Relaxed point defects in Zn3TeS2 (Cc)

Each is one defect in a periodic cell, named by the atoms that it adds and removes. Nearby atoms may have rearranged, and its site needn't be the most stable one. Unless it was free, the lattice is the bulk crystal's, which may come from another functional.

One interstitial Fe atom (FeS16Te8Zn24, charge -4), loosely relaxed in r2SCAN:
49
Lattice="-5.7241 5.9734 6.4965 -5.7241 -5.9734 6.4965 8.0595 5.9734 6.4905" pbc="T T T"
Zn -1.145 -1.009 3.236
Zn -0.925 2.851 3.187
S 1.227 3.109 3.965
S -2.152 0.997 4.057
Zn -2.291 1.032 6.403
Zn 1.585 3.179 6.394
Zn -5.653 -5.018 6.608
Zn -5.538 3.178 6.61
Zn -2.03 4.875 6.63
Zn -5.423 -1.186 6.719
Zn 4.592 4.899 6.871
Fe 2.783 1.304 7.147
S 0.258 4.941 7.199
S -3.172 -0.984 7.31
Te 0.13 0.983 7.311
S -3.271 2.957 7.274
S 7.006 5.009 7.371
Te -3.275 6.934 7.538
S 4.226 2.757 7.576
Zn -3.217 2.797 9.632
Zn 0.035 4.91 9.557
Zn -3.424 -0.997 9.665
Zn 0.287 8.781 9.708
Zn 3.746 2.781 9.8
Zn 3.666 7.177 9.82
Zn 0.186 1.103 9.892
Zn -6.656 1.17 9.96
S -1.023 2.99 10.349
S -0.849 6.905 10.269
Te -7.989 -1.025 10.551
S -4.394 0.972 10.574
Te -4.41 4.921 10.556
Te 2.494 4.937 10.563
Te -1.001 -1.095 10.677
S 2.378 1.079 10.75
S -7.83 3.04 10.715
S 2.42 8.952 10.733
Zn -3.03 7.232 11.293
Zn -0.914 6.258 12.655
Zn -0.618 3.894 12.759
Zn -4.427 0.95 12.968
Zn -7.842 3.006 13.056
Zn -4.623 4.63 13.119
Te -1.979 1.383 13.742
S -5.646 2.746 13.838
S 1.449 2.907 13.87
Te 1.434 6.975 13.889
S -2.708 5.087 14.214
Zn -2.549 5.017 16.434

One interstitial Fe atom (FeS16Te8Zn24, charge -3, atomic moments summing to 2.8 μB), loosely relaxed in r2SCAN:
49
Lattice="-5.7241 5.9734 6.4965 -5.7241 -5.9734 6.4965 8.0595 5.9734 6.4905" pbc="T T T"
Zn -0.965 2.844 3.184
Zn -1.125 -0.99 3.262
S 1.224 3.08 3.874
S -2.163 0.995 4.061
Zn 1.538 3.034 6.216
Zn -2.377 1.004 6.401
Zn -5.63 -4.979 6.62
Zn -5.553 3.143 6.621
Zn -2.009 4.859 6.666
Zn -5.528 -1.117 6.818
Zn 4.752 4.954 6.813
S 0.308 4.857 7.143
S -3.245 -0.968 7.333
Te 0.077 0.973 7.304
S -3.295 2.947 7.289
S 7.036 5.022 7.39
Te -3.252 6.943 7.576
S 3.755 3.129 7.758
Zn 0.1 4.837 9.486
Zn -3.217 2.789 9.644
Zn -3.445 -0.977 9.688
Zn 0.345 8.762 9.663
Zn 3.662 7.182 9.818
Zn 0.2 1.072 9.905
Zn -6.676 1.187 9.98
Zn 3.753 2.899 10.015
S -0.794 6.866 10.106
S -1.009 2.956 10.329
Te -4.364 4.944 10.528
Te -7.944 -1.029 10.586
S -4.41 0.98 10.57
Te -0.992 -1.143 10.66
S -7.81 3.074 10.747
Te 2.446 5.018 10.703
S 2.382 1.093 10.765
S 2.438 8.966 10.757
Zn -2.952 7.203 11.186
Zn -0.873 6.137 12.412
Zn -0.566 3.828 12.66
Zn -4.462 0.934 12.965
Zn -7.831 3.047 13.1
Zn -4.476 4.683 13.099
Fe -2.862 7.126 13.647
Te -1.994 1.343 13.73
S -5.603 2.82 13.804
S 1.383 2.913 13.865
Te 1.23 7.036 13.913
S -2.559 4.949 14.309
Zn -2.473 5.037 16.547

One interstitial Fe atom (FeS16Te8Zn24, charge -1, atomic moments summing to 2.7 μB), loosely relaxed in r2SCAN:
49
Lattice="-5.7241 5.9734 6.4965 -5.7241 -5.9734 6.4965 8.0595 5.9734 6.4905" pbc="T T T"
Zn -1.224 -0.971 3.248
Zn -0.871 2.822 3.315
S -2.139 1.001 4.114
S 1.339 3.095 4.115
Zn -2.288 0.973 6.469
Zn 1.548 3.179 6.468
Zn -5.42 -1.204 6.633
Zn 4.835 4.779 6.711
Zn -1.66 4.782 6.757
S -3.512 2.809 7.136
S 0.545 5.054 7.304
S -3.216 -0.986 7.374
Te 0.172 1.126 7.401
S 3.686 2.882 7.406
Fe -3.378 4.645 8.399
Zn -1.092 4.854 9.35
Zn -3.395 -0.936 9.738
Zn 0.226 8.72 9.72
Zn 3.676 2.892 9.805
Zn -6.588 1.222 9.927
Zn -3.174 7.201 9.929
Zn 0.292 1.177 9.995
Zn -2.922 2.848 9.962
Zn 3.651 7.063 10.01
S 2.422 9.007 10.53
Te -0.937 -1.056 10.611
S 2.517 0.98 10.63
S -4.33 1.07 10.568
S -7.865 3.049 10.627
Te 2.349 4.934 10.602
S -0.984 6.945 10.638
Te -7.793 -1.004 10.684
Te -4.527 5.028 10.741
S -0.783 2.996 10.882
Zn -4.402 1.04 12.908
Zn 2.404 9.073 12.861
Zn 2.276 1.004 12.975
Zn -7.698 3.219 12.982
Zn -1.111 6.922 12.985
Zn -0.766 3.184 13.185
Zn -4.329 4.835 13.362
Te -9.034 1.127 13.801
S -5.53 2.904 13.846
Te -2.007 1.057 13.912
S -2.092 4.995 13.937
Te 1.322 6.942 13.858
S 1.349 10.952 13.857
S 1.421 2.94 13.959
Zn -2.222 4.986 16.309

One interstitial Fe atom (FeS16Te8Zn24, charge +1, atomic moments summing to 2.9 μB), loosely relaxed in r2SCAN:
49
Lattice="-5.7241 5.9734 6.4965 -5.7241 -5.9734 6.4965 8.0595 5.9734 6.4905" pbc="T T T"
Zn -1.136 -1.016 3.316
S -2.199 0.937 4.22
S 1.428 3.118 4.298
Fe -0.705 2.62 5.077
Zn -2.402 0.903 6.629
Zn -5.519 3.157 6.579
Zn -5.471 -1.144 6.686
Zn 1.554 3.265 6.674
Zn 4.864 4.81 6.732
Zn -2.054 4.769 6.82
Te 0.17 1.068 7.38
S -3.311 2.899 7.433
S 0.185 5.018 7.443
S 7.074 4.992 7.429
S -3.289 -1.053 7.469
S 3.695 2.925 7.456
Zn -6.855 -3.205 9.282
Zn -3.41 -0.916 9.836
Zn -3.218 2.825 9.796
Zn 3.744 2.816 9.817
Zn 0.014 5.037 9.809
Zn 0.261 8.814 9.813
Zn -6.616 1.186 10.017
Zn 0.272 1.233 9.99
Zn -3.187 7.183 10.027
Zn 3.643 7.2 9.978
Te -0.933 -0.982 10.649
S 2.519 0.971 10.591
S -1.003 3.081 10.585
Te 2.495 4.953 10.612
Te -7.818 -1.096 10.662
S -4.406 1.018 10.697
S -7.855 3.035 10.7
Te -4.405 4.96 10.674
S -0.954 6.99 10.675
S 2.452 9.043 10.698
Zn 2.36 0.894 12.935
Zn -0.982 3.179 12.913
Zn -1.12 6.945 13.029
Zn -4.559 1.011 13.059
Zn -7.744 3.14 13.06
Zn -4.339 4.772 13.245
S 1.3 2.905 13.587
Te -8.999 1.032 13.913
Te -2.085 1.056 13.895
S -5.562 2.927 13.942
S -2.108 4.987 13.901
Te 1.34 6.982 13.926
Zn -2.258 4.951 16.262

One interstitial Fe atom (FeS16Te8Zn24, charge +3, atomic moments summing to 4.4 μB), relaxed in r2SCAN:
49
Lattice="-5.7241 5.9734 6.4965 -5.7241 -5.9734 6.4965 8.0595 5.9734 6.4905" pbc="T T T"
Zn -1.255 -0.974 3.34
Zn -0.87 2.822 3.256
S -2.122 1.02 4.126
S 1.325 3.063 4.114
Zn -1.922 -2.635 6.457
Zn -2.233 0.866 6.455
Zn 1.468 3.154 6.484
Zn -1.894 4.728 6.618
Zn -5.476 -1.233 6.686
Zn 4.703 4.747 6.657
Te 0.186 1.048 7.35
S -3.258 -0.997 7.395
S 3.638 2.859 7.379
S -3.306 2.98 7.418
S 0.247 4.957 7.367
Fe -4.439 4.871 8.14
Zn 3.707 2.82 9.742
Zn 0.055 4.981 9.724
Zn 0.265 8.744 9.737
Zn -3.364 -0.987 9.767
Zn -3.1 2.72 9.891
Zn 3.707 7.129 9.923
Zn -6.598 1.186 9.967
Zn 0.269 1.191 9.953
Zn -3.116 7.25 10.004
S 2.485 9.013 10.519
Te -0.895 -1.051 10.602
Te -7.839 -1.033 10.59
S -4.381 0.959 10.624
S 2.505 0.985 10.581
S -7.855 3.027 10.646
S -0.935 3.063 10.623
Te 2.501 4.931 10.608
S -0.934 6.929 10.608
Te -4.401 4.966 10.702
Zn 2.446 8.956 12.798
Zn 2.299 1.054 12.878
Zn -4.504 0.931 12.979
Zn -0.839 3.137 12.996
Zn -1.109 6.914 12.97
Zn -4.317 4.76 13.469
Te -8.935 1.032 13.831
Te -2.05 1.02 13.854
S -5.546 2.858 13.851
S 1.359 2.893 13.882
S -2.073 4.956 13.854
Te 1.347 6.944 13.881
S 1.443 10.937 13.865
Zn -2.235 5.001 16.225

One interstitial Co atom (CoS16Te8Zn24, charge +3, atomic moments summing to 2 μB), loosely relaxed in r2SCAN:
49
Lattice="-5.7241 5.9734 6.4965 -5.7241 -5.9734 6.4965 8.0595 5.9734 6.4905" pbc="T T T"
Zn -1.269 -0.945 3.319
Zn -0.901 2.845 3.253
S -2.15 1.042 4.131
S 1.284 3.086 4.132
Zn -1.988 -2.69 6.455
Zn -2.29 0.895 6.47
Zn 1.412 3.162 6.503
Zn -5.499 -1.198 6.712
Zn -1.946 4.75 6.67
Zn 4.706 4.752 6.668
Te 0.152 1.031 7.339
S 7.071 5.019 7.347
S -3.284 -1.003 7.391
S -3.278 2.95 7.428
S 3.592 2.891 7.382
S 0.216 4.976 7.386
Co -4.535 4.788 8.051
Zn 3.681 2.834 9.747
Zn 0.23 8.778 9.733
Zn -3.436 -0.963 9.771
Zn 0.01 5.019 9.75
Zn 0.245 1.216 9.946
Zn -3.126 2.76 9.862
Zn -6.641 1.205 9.994
Zn 3.689 7.181 9.957
Zn -3.168 7.264 10.005
S 2.448 9.047 10.533
Te -7.87 -1.009 10.602
Te -0.952 -1.007 10.584
S -4.416 0.998 10.625
S 2.472 1.006 10.579
S -7.892 3.056 10.626
S -0.956 3.076 10.631
Te 2.482 4.979 10.595
S -0.97 6.972 10.618
Te -4.434 4.99 10.659
Zn 2.423 9.012 12.832
Zn 2.27 1.072 12.898
Zn -4.572 0.956 12.983
Zn -0.865 3.154 13.003
Zn -1.145 6.949 12.977
Zn -4.342 4.763 13.398
Te -8.978 1.041 13.844
S -2.101 4.976 13.839
Te -2.1 1.019 13.851
S -5.587 2.888 13.851
S 1.327 2.939 13.874
Te 1.319 6.966 13.878
Zn -2.264 5.027 16.211

One interstitial Co atom (CoS16Te8Zn24, charge +1, atomic moments summing to 1.9 μB), loosely relaxed in r2SCAN:
49
Lattice="-5.7241 5.9734 6.4965 -5.7241 -5.9734 6.4965 8.0595 5.9734 6.4905" pbc="T T T"
Zn -1.237 -0.932 3.297
Zn -0.89 2.842 3.288
S -2.147 1.04 4.147
S 1.306 3.084 4.15
Zn -1.993 -2.711 6.472
Zn -2.257 0.921 6.484
Zn 1.421 3.16 6.518
Zn -5.489 -1.203 6.714
Zn 4.769 4.736 6.662
Zn -1.936 4.77 6.702
S -3.269 -0.985 7.396
Te 0.196 1.031 7.366
S 3.612 2.879 7.391
S 0.24 4.99 7.4
S 7.023 5.057 7.401
S -3.175 2.89 7.46
Co -4.464 4.719 7.729
Zn 0.245 8.774 9.719
Zn -3.423 -0.963 9.765
Zn -3.112 2.779 9.848
Zn 3.705 2.814 9.762
Zn 0.029 5.002 9.762
Zn 3.693 7.16 9.937
Zn -6.612 1.225 9.986
Zn 0.266 1.195 9.952
Zn -3.174 7.218 9.999
Te -7.856 -1.005 10.639
Te -0.949 -1.034 10.595
S -4.391 0.999 10.645
S 2.493 0.992 10.632
S -7.871 3.073 10.633
Te 2.492 4.945 10.629
Te -4.425 4.963 10.611
S -0.953 6.964 10.626
S 2.455 9.035 10.557
S -0.934 3.066 10.659
Zn 2.407 9.037 12.866
Zn -4.526 0.973 13.004
Zn 2.313 1.029 12.977
Zn -0.846 3.155 13.025
Zn -1.119 6.932 12.987
Zn -4.327 4.779 13.245
S -5.554 2.904 13.848
Te -2.066 1.024 13.856
Te -8.926 1.1 13.869
S 1.347 2.93 13.91
S -2.096 4.973 13.855
Te 1.336 6.976 13.893
Zn -2.253 5.014 16.225

One interstitial Co atom (CoS16Te8Zn24, charge -1), relaxed in r2SCAN:
49
Lattice="-5.7241 5.9734 6.4965 -5.7241 -5.9734 6.4965 8.0595 5.9734 6.4905" pbc="T T T"
Zn -1.156 -0.941 3.248
Zn -0.891 2.826 3.282
S -2.131 1.006 4.121
S 1.284 3.178 4.177
Zn -5.479 3.165 6.445
Zn -5.732 -4.988 6.513
Zn -2.213 0.934 6.486
Zn 1.482 3.185 6.544
Zn -5.423 -1.193 6.629
Zn -1.862 4.755 6.605
Zn 4.85 4.769 6.703
S -3.315 2.818 7.251
S 0.329 5.012 7.35
S -3.213 -1.015 7.372
Te 0.235 1.046 7.391
S 3.668 2.895 7.407
Co -3.298 4.588 8.434
Zn -1.078 4.909 9.371
Zn -3.396 -0.924 9.734
Zn 0.268 8.749 9.743
Zn 3.699 2.921 9.814
Zn -6.611 1.242 9.914
Zn -3.102 2.756 9.873
Zn 0.304 1.198 9.984
Zn 3.66 7.06 10.011
Zn -3.188 7.342 10.021
Te -7.838 -0.985 10.584
Te -0.932 -1.04 10.611
S -4.402 1.016 10.644
S 2.53 1.005 10.641
S -7.84 3.082 10.63
Te 2.316 4.938 10.591
Te -4.428 5.09 10.638
S -0.985 6.978 10.642
S 2.468 9.021 10.573
S -0.905 2.99 10.776
Zn -4.468 0.979 13.002
Zn -7.721 3.125 13.001
Zn -1.075 6.937 13.001
Zn -0.785 3.167 13.102
Zn -4.279 4.763 13.227
Te 1.392 7.003 13.837
Te -9.013 1.044 13.932
Te -2.026 1.036 13.905
S -5.517 2.897 13.865
S 1.407 2.936 13.917
S -2.066 4.984 13.897
S 1.357 10.947 13.857
Zn -2.261 5.002 16.264

One interstitial Co atom (CoS16Te8Zn24, charge -3), loosely relaxed in r2SCAN:
49
Lattice="-5.7241 5.9734 6.4965 -5.7241 -5.9734 6.4965 8.0595 5.9734 6.4905" pbc="T T T"
Zn -1.304 -0.941 3.29
Zn -0.807 2.801 3.335
S 1.449 2.931 4.02
S -2.187 1.051 4.161
Zn 1.587 3.129 6.352
Zn -5.583 3.168 6.437
Zn -5.403 -1.206 6.645
Zn -2.381 1.141 6.552
Zn 4.812 4.803 6.718
Zn -1.591 4.777 6.899
S 0.674 5.021 7.199
S -3.494 3.011 7.266
S -3.201 -0.957 7.359
Te 0.158 1.123 7.369
S 3.686 2.888 7.417
S 7.02 5.006 7.376
Co -3.091 4.807 8.614
Zn -0.977 4.913 9.504
Zn -3.421 -0.999 9.721
Zn 0.281 8.792 9.726
Zn 3.67 2.867 9.809
Zn -2.986 6.94 9.837
Zn -2.913 2.873 9.863
Zn -6.584 1.221 9.985
Zn 0.294 1.176 9.969
Zn 3.621 7.098 10.044
S -4.301 1.055 10.531
Te -0.961 -1.03 10.614
S 2.509 0.963 10.603
S -7.906 3.039 10.633
Te 2.347 4.925 10.6
Te -4.614 4.953 10.613
S 2.456 9.063 10.567
Te -7.732 -1.033 10.735
S -0.827 7.054 10.765
S -0.743 2.954 10.934
Zn -4.388 1.054 12.86
Zn 2.243 1.018 12.977
Zn -7.773 3.118 13.034
Zn -1.053 6.939 13.07
Zn -0.76 3.201 13.209
Zn -4.353 4.825 13.184
Te -9.102 1.016 13.719
S -5.537 2.897 13.845
Te -2.023 1.087 13.942
S -2.117 5.005 13.921
Te 1.384 6.968 13.91
S 1.416 2.961 13.979
Zn -2.145 4.999 16.298

One interstitial Co atom (CoS16Te8Zn24, charge -2, atomic moments summing to 0.9 μB), loosely relaxed in r2SCAN:
49
Lattice="-5.7241 5.9734 6.4965 -5.7241 -5.9734 6.4965 8.0595 5.9734 6.4905" pbc="T T T"
Zn -1.237 -0.933 3.26
Zn -0.828 2.824 3.318
S -2.147 1.039 4.143
S 1.403 3.001 4.068
Zn -5.545 3.149 6.442
Zn 1.576 3.158 6.413
Zn -2.281 1.049 6.519
Zn -5.392 -1.193 6.645
Zn 4.846 4.795 6.712
Zn -1.719 4.784 6.79
S -3.421 2.911 7.252
S 0.542 5.009 7.254
S -3.19 -0.965 7.377
Te 0.206 1.11 7.395
S 3.703 2.899 7.423
S 7.071 5 7.369
Co -3.247 4.723 8.532
Zn -1.047 4.884 9.392
Zn -3.408 -0.976 9.741
Zn 3.697 2.894 9.82
Zn 0.265 8.76 9.753
Zn -2.994 2.843 9.889
Zn -3.07 7.046 9.861
Zn -6.585 1.222 9.967
Zn 0.303 1.199 9.992
Zn 3.647 7.082 10.049
Te -0.94 -1.029 10.613
S -4.329 1.042 10.582
S 2.529 0.984 10.621
S -7.856 3.065 10.633
Te 2.344 4.93 10.61
S 2.463 9.046 10.575
Te -7.774 -1.013 10.69
Te -4.553 5.013 10.696
S -0.896 6.991 10.704
S -0.808 2.978 10.882
Zn -4.405 1.017 12.924
Zn 2.288 1.018 12.979
Zn -7.709 3.182 13.015
Zn -1.061 6.951 13.027
Zn -0.758 3.184 13.172
Zn -4.313 4.812 13.282
Te -9.046 1.084 13.764
Te -2.01 1.066 13.945
S -5.512 2.896 13.871
S -2.079 5.003 13.922
Te 1.384 6.978 13.884
S 1.427 2.956 13.957
Zn -2.181 5 16.291

One interstitial Co atom (CoS16Te8Zn24, atomic moments summing to 1.1 μB), loosely relaxed in r2SCAN:
49
Lattice="-5.7241 5.9734 6.4965 -5.7241 -5.9734 6.4965 8.0595 5.9734 6.4905" pbc="T T T"
Zn -1.217 -0.909 3.332
Zn -0.889 2.842 3.27
S -2.146 1.063 4.191
S 1.299 3.091 4.18
Zn -5.688 -5.029 6.499
Zn -2.034 -2.744 6.464
Zn -2.289 0.971 6.536
Zn 1.4 3.177 6.55
Zn -5.5 -1.185 6.725
Zn 4.847 4.73 6.683
Zn -2.073 4.785 6.715
S -3.27 -0.984 7.411
Te 0.196 1.028 7.382
S 3.616 2.889 7.384
S 0.166 4.99 7.398
S 7.03 5.075 7.49
S -3.178 2.873 7.567
Co -4.514 4.635 7.614
Zn 0.213 8.756 9.668
Zn -3.42 -0.96 9.784
Zn 3.707 2.813 9.754
Zn 0.027 5.004 9.759
Zn -6.614 1.232 9.937
Zn -3.095 2.787 9.893
Zn 3.725 7.128 9.904
Zn 0.279 1.202 9.965
Zn -3.189 7.216 10.02
S 2.435 8.996 10.396
Te -7.847 -0.997 10.626
Te -0.931 -1.045 10.603
S 2.505 0.989 10.636
S -7.874 3.075 10.625
Te 2.498 4.94 10.622
Te -4.42 4.965 10.639
S -0.958 6.964 10.636
S -4.405 0.999 10.658
S -0.904 3.069 10.698
Zn 2.491 9.125 12.679
Zn -4.561 0.958 13.015
Zn -1.092 6.927 13.004
Zn -0.827 3.144 13.061
Zn -4.314 4.789 13.23
Te -2.078 0.999 13.836
S -5.57 2.914 13.82
Te 1.379 7.054 13.837
Te -8.951 1.111 13.918
S 1.376 2.908 13.896
S -2.076 4.973 13.865
Zn -2.248 5.013 16.225

One interstitial Co atom (CoS16Te8Zn24, charge +2, atomic moments summing to 2.7 μB), loosely relaxed in r2SCAN:
49
Lattice="-5.7241 5.9734 6.4965 -5.7241 -5.9734 6.4965 8.0595 5.9734 6.4905" pbc="T T T"
Zn -1.268 -0.935 3.316
Zn -0.903 2.843 3.256
S -2.158 1.045 4.138
S 1.285 3.091 4.136
Zn -2.001 -2.698 6.464
Zn -2.285 0.891 6.472
Zn 1.411 3.164 6.503
Zn -5.507 -1.19 6.694
Zn -1.954 4.761 6.659
Zn 4.702 4.753 6.653
S -3.291 -0.998 7.397
Te 0.153 1.039 7.351
S -3.27 2.942 7.432
S 3.592 2.886 7.387
S 0.209 4.98 7.385
S 7.068 5.031 7.354
Co -4.541 4.763 8.055
Zn 3.68 2.836 9.749
Zn 0.026 5.022 9.748
Zn 0.234 8.774 9.727
Zn -3.423 -0.963 9.769
Zn 0.247 1.213 9.941
Zn -3.119 2.754 9.86
Zn 3.679 7.161 9.931
Zn -6.643 1.209 9.968
Zn -3.169 7.26 9.997
S 2.453 9.046 10.535
Te -7.87 -1.015 10.608
Te -0.941 -1.021 10.59
S -4.419 0.994 10.622
S 2.476 1.004 10.59
S -7.889 3.063 10.633
S -0.95 3.086 10.632
Te 2.481 4.958 10.616
S -0.968 6.97 10.62
Te -4.434 4.976 10.657
Zn 2.421 9.017 12.827
Zn 2.274 1.083 12.906
Zn -4.553 0.95 12.975
Zn -0.871 3.159 13.002
Zn -1.134 6.951 12.979
Zn -4.353 4.766 13.375
S -5.586 2.878 13.846
S -2.11 4.982 13.841
Te -8.991 1.047 13.863
Te -2.095 1.034 13.856
S 1.321 2.943 13.882
Te 1.321 6.985 13.884
Zn -2.259 5.025 16.212
